Relaxed structures: P63/mmc Ti2InN(0001) on I-4 ZnGa2S4(100)

14 cells of Ti2InN(0001) on 2 of ZnGa2S4(100), with [1-100] along [010]; the film is strained by −0.6% and −3.6% in the plane and +1.5% along its normal. The learned potential PET-MAD placed the film on the substrate, for up to three pairs of terminations. DFT then relaxed up to 6 Å on each side of the interface, with the rest of the substrate held and the rest of the film rigid, and the same atoms of each slab alone.

The interface (28 Ga, 28 In, 28 N, 56 S, 56 Ti and 14 Zn atoms), relaxed in r2SCAN+rVV10:
210
Lattice="5.2788 0 0 0 20.6733 0 0 0 44.8" pbc="T T F"
S 1.373 1.212 6.535
S 1.373 11.549 6.535
S 3.924 3.956 6.647
S 3.924 14.292 6.647
Ga 2.604 2.518 7.775
Ga 2.604 12.855 7.775
Zn 0.304 0.399 8.258
Zn 0.304 10.736 8.258
Ga 4.95 4.748 8.37
Ga 4.95 15.085 8.37
S 3.95 6.545 9.288
S 1.383 8.983 9.331
S 3.95 16.881 9.288
S 1.383 19.32 9.331
S 3.9 1.396 9.394
S 1.371 3.785 9.379
S 3.9 11.732 9.394
S 1.371 14.122 9.379
Zn 2.616 5.214 10.713
Ga 0.016 7.769 10.687
Ga 2.666 10.332 10.678
Zn 2.616 15.55 10.713
Ga 0.016 18.106 10.687
Ga 2.666 20.668 10.678
S 1.312 1.339 11.951
S 4.01 3.832 11.99
S 3.907 8.981 12.024
S 1.312 11.676 11.951
S 4.01 14.169 11.99
S 3.907 19.317 12.024
S 1.33 6.544 12.086
S 1.33 16.881 12.086
Zn 0 0 13.329
Ga 2.639 2.584 13.329
Ga 0 5.168 13.329
Zn 0 10.337 13.329
Ga 2.639 12.921 13.329
Ga 0 15.505 13.329
S 3.942 6.524 14.589
S 1.38 8.981 14.632
S 3.942 16.861 14.589
S 1.38 19.318 14.632
S 3.976 1.356 14.709
S 1.26 3.813 14.666
S 3.976 11.692 14.709
S 1.26 14.149 14.666
Ga 2.639 0 15.969
Zn 2.639 5.168 15.969
Ga 0 7.753 15.969
Ga 2.639 10.337 15.969
Zn 2.639 15.505 15.969
Ga 0 18.089 15.969
S 1.302 1.356 17.229
S 1.302 11.692 17.229
S 4.019 3.813 17.271
S 1.337 6.524 17.349
S 3.899 8.981 17.306
S 4.019 14.149 17.271
S 1.337 16.861 17.349
S 3.899 19.318 17.306
Zn 0 0 18.608
Ga 2.639 2.584 18.608
Ga 0 5.168 18.608
Zn 0 10.337 18.608
Ga 2.639 12.921 18.608
Ga 0 15.505 18.608
S 1.379 19.201 19.704
S 3.943 6.535 19.825
S 1.263 3.814 19.949
S 3.908 16.821 19.88
S 3.995 1.35 19.952
S 1.35 9.084 20.013
S 3.97 11.694 20.02
S 1.265 14.164 19.982
Ga 2.602 20.557 21.019
Ga 5.257 18.137 21.134
Zn 2.623 5.199 21.216
Ga 5.267 7.751 21.224
Ga 2.624 10.43 21.406
Zn 2.575 15.513 21.367
S 1.365 1.119 22.367
S 4.21 4.004 22.427
S 4.003 19.483 22.432
S 3.788 8.792 22.518
S 1.176 6.415 22.716
S 1.225 17.074 22.696
S 4.183 14.599 22.762
S 1.694 11.74 22.978
Ga 3.019 2.293 23.16
Ga 3.272 12.948 24.104
Ga 4.621 16.437 24.221
Zn 2.693 18.461 24.163
Ga 4.785 5.414 24.255
Zn 2.679 7.492 24.261
S 4.332 1.194 24.802
S 1.507 14.665 24.843
S 1.666 3.125 24.871
S 4.431 10.268 24.929
Ti 0.801 1.403 26.453
Ti 3.429 2.861 26.518
Ti 3.508 5.868 26.519
Ti 0.894 7.27 26.531
Ti 0.837 10.23 26.526
Ti 3.404 14.612 26.485
Ti 3.544 17.587 26.51
Ti 0.864 19.049 26.514
Ti 3.452 20.497 26.512
Ti 0.82 4.404 26.601
Ti 3.478 8.784 26.553
Ti 3.504 11.7 26.586
Ti 0.843 13.172 26.562
Ti 0.842 16.114 26.566
N 2.598 1.365 27.626
N 5.235 2.854 27.642
N 5.213 20.542 27.614
N 2.595 4.359 27.675
N 5.216 5.844 27.733
N 2.585 7.286 27.719
N 5.251 8.767 27.676
N 2.618 10.234 27.698
N 5.229 11.683 27.708
N 2.572 13.197 27.708
N 5.235 14.642 27.674
N 2.606 16.128 27.659
N 5.24 17.61 27.692
N 2.573 19.056 27.692
Ti 4.356 1.362 28.774
Ti 1.706 2.84 28.804
Ti 4.329 4.315 28.817
Ti 1.716 5.806 28.83
Ti 4.346 7.292 28.834
Ti 1.712 8.77 28.816
Ti 4.358 10.227 28.835
Ti 1.708 11.707 28.836
Ti 4.341 13.195 28.83
Ti 1.707 14.667 28.833
Ti 4.338 16.115 28.816
Ti 1.712 17.6 28.808
Ti 4.342 19.085 28.799
Ti 1.684 20.587 28.775
In 0.813 1.372 31.219
In 3.453 2.848 31.219
In 0.813 4.325 31.219
In 3.453 5.802 31.219
In 0.813 7.278 31.219
In 3.453 8.755 31.219
In 0.813 10.232 31.219
In 3.453 11.708 31.219
In 0.813 13.185 31.219
In 3.453 14.662 31.219
In 0.813 16.138 31.219
In 3.453 17.615 31.219
In 0.813 19.092 31.219
In 3.453 20.568 31.219
Ti 4.336 1.367 33.59
Ti 1.696 2.844 33.59
Ti 4.336 4.321 33.59
Ti 1.696 5.797 33.59
Ti 4.336 7.274 33.59
Ti 1.696 8.751 33.59
Ti 4.336 10.227 33.59
Ti 1.696 11.704 33.59
Ti 4.336 13.181 33.59
Ti 1.696 14.657 33.59
Ti 4.336 16.134 33.59
Ti 1.696 17.61 33.59
Ti 4.336 19.087 33.59
Ti 1.696 20.564 33.59
N 2.582 1.367 34.732
N 5.221 2.843 34.732
N 2.582 4.32 34.732
N 5.221 5.796 34.732
N 2.582 7.273 34.732
N 5.221 8.75 34.732
N 2.582 10.227 34.732
N 5.221 11.703 34.732
N 2.582 13.18 34.732
N 5.221 14.657 34.732
N 2.582 16.133 34.732
N 5.221 17.61 34.732
N 2.582 19.087 34.732
N 5.221 20.563 34.732
Ti 0.827 1.364 35.865
Ti 3.467 2.841 35.865
Ti 0.827 4.318 35.865
Ti 3.467 5.794 35.865
Ti 0.827 7.271 35.865
Ti 3.467 8.748 35.865
Ti 0.827 10.224 35.865
Ti 3.467 11.701 35.865
Ti 0.827 13.178 35.865
Ti 3.467 14.654 35.865
Ti 0.827 16.131 35.865
Ti 3.467 17.608 35.865
Ti 0.827 19.084 35.865
Ti 3.467 20.561 35.865
In 4.35 1.355 38.343
In 1.711 2.832 38.343
In 4.35 4.309 38.343
In 1.711 5.785 38.343
In 4.35 7.262 38.343
In 1.711 8.739 38.343
In 4.35 10.216 38.343
In 1.711 11.692 38.343
In 4.35 13.169 38.343
In 1.711 14.646 38.343
In 4.35 16.122 38.343
In 1.711 17.599 38.343
In 4.35 19.076 38.343
In 1.711 20.552 38.343

The strained slab of P63/mmc Ti2InN(0001) alone (28 In, 28 N and 56 Ti atoms), relaxed in r2SCAN+rVV10:
112
Lattice="5.2788 0 0 0 20.6733 0 0 0 25.6" pbc="T T F"
Ti 0.821 1.378 6.9
Ti 3.46 2.855 6.9
Ti 0.821 4.331 6.9
Ti 3.46 5.808 6.9
Ti 0.821 7.285 6.899
Ti 3.46 8.761 6.899
Ti 0.821 10.238 6.9
Ti 3.46 11.715 6.899
Ti 0.821 13.191 6.9
Ti 3.46 14.668 6.9
Ti 0.821 16.145 6.899
Ti 3.46 17.621 6.9
Ti 0.821 19.098 6.9
Ti 3.46 20.575 6.9
N 2.576 1.378 8.022
N 5.215 2.855 8.023
N 2.576 4.332 8.023
N 5.215 5.808 8.023
N 2.575 7.285 8.023
N 5.215 8.762 8.023
N 2.576 10.238 8.023
N 5.215 11.715 8.023
N 2.576 13.192 8.023
N 5.215 14.668 8.023
N 2.575 16.145 8.023
N 5.215 17.622 8.023
N 2.576 19.098 8.023
N 5.215 20.575 8.023
Ti 4.332 1.379 9.149
Ti 1.693 2.855 9.149
Ti 4.332 4.332 9.149
Ti 1.693 5.808 9.149
Ti 4.332 7.285 9.15
Ti 1.693 8.762 9.149
Ti 4.332 10.238 9.149
Ti 1.693 11.715 9.149
Ti 4.332 13.192 9.149
Ti 1.693 14.668 9.149
Ti 4.332 16.145 9.15
Ti 1.693 17.622 9.149
Ti 4.332 19.098 9.149
Ti 1.693 20.575 9.149
In 0.802 1.382 11.557
In 3.442 2.858 11.557
In 0.802 4.335 11.557
In 3.442 5.812 11.557
In 0.802 7.288 11.557
In 3.442 8.765 11.557
In 0.802 10.242 11.557
In 3.442 11.719 11.557
In 0.802 13.195 11.557
In 3.442 14.672 11.557
In 0.802 16.148 11.557
In 3.442 17.625 11.557
In 0.802 19.102 11.557
In 3.442 20.578 11.557
Ti 4.325 1.377 13.928
Ti 1.686 2.854 13.928
Ti 4.325 4.331 13.928
Ti 1.686 5.807 13.928
Ti 4.325 7.284 13.928
Ti 1.686 8.761 13.928
Ti 4.325 10.237 13.928
Ti 1.686 11.714 13.928
Ti 4.325 13.191 13.928
Ti 1.686 14.667 13.928
Ti 4.325 16.144 13.928
Ti 1.686 17.621 13.928
Ti 4.325 19.097 13.928
Ti 1.686 20.574 13.928
N 2.571 1.377 15.069
N 5.211 2.853 15.069
N 2.571 4.33 15.069
N 5.211 5.807 15.069
N 2.571 7.283 15.069
N 5.211 8.76 15.069
N 2.571 10.237 15.069
N 5.211 11.713 15.069
N 2.571 13.19 15.069
N 5.211 14.667 15.069
N 2.571 16.143 15.069
N 5.211 17.62 15.069
N 2.571 19.097 15.069
N 5.211 20.573 15.069
Ti 0.817 1.375 16.203
Ti 3.456 2.851 16.203
Ti 0.817 4.328 16.203
Ti 3.456 5.805 16.203
Ti 0.817 7.281 16.203
Ti 3.456 8.758 16.203
Ti 0.817 10.235 16.203
Ti 3.456 11.711 16.203
Ti 0.817 13.188 16.203
Ti 3.456 14.665 16.203
Ti 0.817 16.141 16.203
Ti 3.456 17.618 16.203
Ti 0.817 19.095 16.203
Ti 3.456 20.571 16.203
In 4.34 1.365 18.68
In 1.7 2.842 18.68
In 4.34 4.319 18.68
In 1.7 5.796 18.68
In 4.34 7.272 18.68
In 1.7 8.749 18.68
In 4.34 10.226 18.68
In 1.7 11.702 18.68
In 4.34 13.179 18.68
In 1.7 14.656 18.68
In 4.34 16.132 18.68
In 1.7 17.609 18.68
In 4.34 19.086 18.68
In 1.7 20.562 18.68
